Relaxed surfaces of Bi2Ga4O9 (Pbam)

Miller indices refer to the conventional cell with roughly a = 7.9 Å, b = 8.3 Å, c = 5.9 Å. A slab's termination, or an adsorbate's site, needn't be the most stable one. Unless it was free, the lattice is the bulk crystal's, which may come from another functional.

A (001) slab (8 Bi, 16 Ga and 36 O atoms), relaxed in r2SCAN with the first 20 atoms held:
60
Lattice="7.9906 0 0 0 8.3225 0 0 0 26.2885" pbc="T T F"
Ga 0 0 11.614
Ga 3.995 4.161 11.614
O 6.954 1.729 11.702
O 2.958 2.432 11.702
O 5.032 5.891 11.702
O 1.037 6.593 11.702
O 1.173 0.564 13.144
Bi 5.426 1.439 13.144
Bi 1.431 2.722 13.144
O 5.168 3.597 13.144
O 2.823 4.725 13.144
Bi 6.56 5.6 13.144
Bi 2.564 6.884 13.144
O 6.818 7.758 13.144
O 6.954 1.729 14.587
O 2.958 2.432 14.587
O 5.032 5.891 14.587
O 1.037 6.593 14.587
Ga 0 0 14.674
Ga 3.995 4.161 14.674
O 1.025 0.389 7.223
O 2.97 4.55 7.223
Bi 1.068 2.446 7.418
Bi 2.927 6.607 7.418
O 7.433 1.947 8.678
O 2.806 2.317 8.675
O 4.553 6.108 8.678
O 1.189 6.479 8.675
Ga 3.75 4.047 8.833
Ga 0.245 8.209 8.833
O 5.027 3.407 10.048
O 6.958 7.568 10.048
Ga 6.804 2.839 10.183
Ga 5.182 7 10.183
O 1.2 0.611 10.267
Ga 2.899 1.301 10.255
O 2.795 4.772 10.267
Ga 1.097 5.462 10.255
O 4.19 0.121 10.612
O 7.796 4.282 10.612
O 0.195 4.041 15.676
O 3.801 8.202 15.676
Ga 6.894 2.861 16.033
O 5.195 3.551 16.021
Ga 5.092 7.022 16.033
O 6.791 7.712 16.021
Ga 2.808 1.323 16.105
Ga 1.187 5.484 16.105
O 1.032 0.755 16.24
O 2.963 4.916 16.24
Ga 7.745 0.114 17.456
Ga 4.24 4.275 17.456
O 6.802 1.844 17.613
O 3.437 2.214 17.611
O 5.184 6.005 17.613
O 0.558 6.376 17.611
Bi 5.064 1.715 18.871
Bi 6.922 5.877 18.871
O 5.021 3.773 19.066
O 6.965 7.934 19.066

A (010) slab (8 Bi, 16 Ga and 36 O atoms), relaxed in r2SCAN with the first 34 atoms held:
60
Lattice="5.9142 0 0 0 7.9906 0 0 0 32.3886" pbc="T T F"
O 1.442 6.954 11.682
O 4.472 6.954 11.682
O 1.442 2.958 12.384
O 4.472 2.958 12.384
Bi 0 1.431 12.675
Ga 2.957 6.799 12.765
O 2.957 5.056 13.356
O 0 5.168 13.55
O 2.957 0 14.114
Ga 1.53 3.995 14.114
Ga 4.384 3.995 14.114
O 0 2.823 14.678
O 2.957 2.934 14.871
Ga 2.957 1.192 15.462
Bi 0 6.56 15.553
O 1.442 5.032 15.843
O 4.472 5.032 15.843
O 1.442 1.037 16.546
O 4.472 1.037 16.546
Bi 0 2.564 16.836
Ga 2.957 5.187 16.926
O 2.957 6.93 17.517
O 0 6.818 17.711
Ga 1.53 0 18.275
Ga 4.384 0 18.275
O 2.957 3.995 18.275
O 0 1.173 18.839
O 2.957 1.061 19.033
Ga 2.957 2.803 19.624
Bi 0 5.426 19.714
O 1.442 6.954 20.004
O 4.472 6.954 20.004
O 1.442 2.958 20.707
O 4.472 2.958 20.707
Bi 0 6.08 7.299
O 1.457 4.821 7.86
O 4.457 4.821 7.86
Ga 2.957 5.258 8.776
O 2.957 7.159 9.108
O 0 7.033 9.236
Ga 1.509 0.025 10.064
Ga 4.405 0.025 10.064
O 2.957 4.506 10.433
O 0 1.179 10.505
O 2.957 1.239 10.519
Ga 2.957 2.93 11.28
Bi 0 5.33 11.375
Bi 0 1.335 21.014
Ga 2.957 6.926 21.109
O 0 5.174 21.883
O 2.957 5.235 21.87
O 2.957 0.511 21.955
Ga 1.509 4.02 22.324
Ga 4.405 4.02 22.324
O 0 3.038 23.152
O 2.957 3.163 23.281
Ga 2.957 1.263 23.613
O 1.457 0.825 24.528
O 4.457 0.825 24.528
Bi 0 2.085 25.09

A (010) slab (12 Bi, 24 Ga and 54 O atoms), relaxed in r2SCAN with the first 38 atoms held:
90
Lattice="5.9142 0 0 0 7.9906 0 0 0 40.7112" pbc="T T F"
Ga 2.957 1.192 15.462
Bi 0 6.56 15.553
O 1.442 5.032 15.843
O 4.472 5.032 15.843
O 1.442 1.037 16.546
O 4.472 1.037 16.546
Bi 0 2.564 16.836
Ga 2.957 5.187 16.926
O 2.957 6.93 17.517
O 0 6.818 17.711
Ga 1.53 0 18.275
Ga 4.384 0 18.275
O 2.957 3.995 18.275
O 0 1.173 18.839
O 2.957 1.061 19.033
Ga 2.957 2.803 19.624
Bi 0 5.426 19.714
O 1.442 6.954 20.004
O 4.472 6.954 20.004
O 1.442 2.958 20.707
O 4.472 2.958 20.707
Bi 0 1.431 20.997
Ga 2.957 6.799 21.088
O 2.957 5.056 21.679
O 0 5.168 21.872
O 2.957 0 22.436
Ga 1.53 3.995 22.436
Ga 4.384 3.995 22.436
O 0 2.823 23
O 2.957 2.934 23.194
Ga 2.957 1.192 23.785
Bi 0 6.56 23.875
O 1.442 5.032 24.166
O 4.472 5.032 24.166
O 1.442 1.037 24.868
O 4.472 1.037 24.868
Bi 0 2.564 25.159
Ga 2.957 5.187 25.249
Bi 0 6.067 7.317
O 1.453 4.823 7.927
O 4.461 4.823 7.927
Ga 2.957 5.279 8.826
O 2.957 7.18 9.115
O 0 7.095 9.212
Ga 1.511 0.064 10.059
Ga 4.403 0.064 10.059
O 0 1.21 10.522
O 2.957 1.286 10.485
O 2.957 4.545 10.496
Ga 2.957 2.946 11.309
Bi 0 5.359 11.358
O 1.443 6.993 11.676
O 4.471 6.993 11.676
O 1.443 2.958 12.415
O 4.471 2.958 12.415
Bi 0 1.412 12.687
Ga 2.957 6.771 12.764
O 2.957 5.07 13.418
O 0 5.166 13.501
O 2.957 0.029 14.078
Ga 1.53 3.987 14.122
Ga 4.384 3.987 14.122
O 0 2.837 14.687
O 2.957 2.94 14.904
O 2.957 6.936 25.807
O 0 6.832 26.024
O 2.957 4.024 26.634
Ga 1.53 7.982 26.589
Ga 4.384 7.982 26.589
O 0 1.171 27.21
O 2.957 1.074 27.293
Ga 2.957 2.775 27.947
Bi 0 5.407 28.024
O 1.443 6.953 28.296
O 4.471 6.953 28.296
O 1.443 2.997 29.035
O 4.471 2.997 29.035
Bi 0 1.364 29.354
Ga 2.957 6.941 29.402
O 2.957 0.55 30.215
O 0 5.206 30.189
O 2.957 5.281 30.226
Ga 1.511 4.059 30.653
Ga 4.403 4.059 30.653
O 0 3.099 31.499
O 2.957 3.185 31.596
Ga 2.957 1.283 31.885
O 1.453 0.828 32.784
O 4.461 0.828 32.784
Bi 0 2.072 33.394
